Relaxed structures: MgI2 on ZrNI

In the stack, the two sheets are strained by up to about 3% to share a cell.

The stack (I14Mg3N8Zr8), relaxed in r2SCAN+rVV10:
33
Lattice="7.3279 0 0 -3.664 6.3462 0 0 0 28.154" pbc="T T F"
I 1.832 1.057 6.957
I 5.496 1.057 6.957
I 0 4.23 6.957
I 3.663 4.23 6.957
Zr 1.831 3.172 9.179
Zr 5.496 3.171 9.179
Zr -0.001 6.345 9.179
Zr 3.663 6.345 9.179
N 0 2.114 9.598
N 3.664 2.115 9.598
N -1.833 5.287 9.598
N 1.831 5.288 9.598
N 7.327 0 11.353
N -1.83 3.171 11.353
N 1.831 3.173 11.353
N -0.001 6.345 11.353
Zr 0 2.115 11.773
Zr 3.664 2.115 11.772
Zr -1.832 5.288 11.772
Zr 1.832 5.288 11.773
I 1.825 1.063 13.99
I 5.491 1.051 13.997
I 0.001 4.231 14.006
I 3.673 4.228 13.981
I 2.758 0.163 17.832
I -0.906 2.291 17.827
I 2.742 4.404 17.839
Mg 0.312 0.179 19.499
Mg 3.975 2.287 19.472
Mg 0.318 4.408 19.501
I 5.195 0.173 21.132
I 1.533 2.284 21.131
I -2.134 4.4 21.129
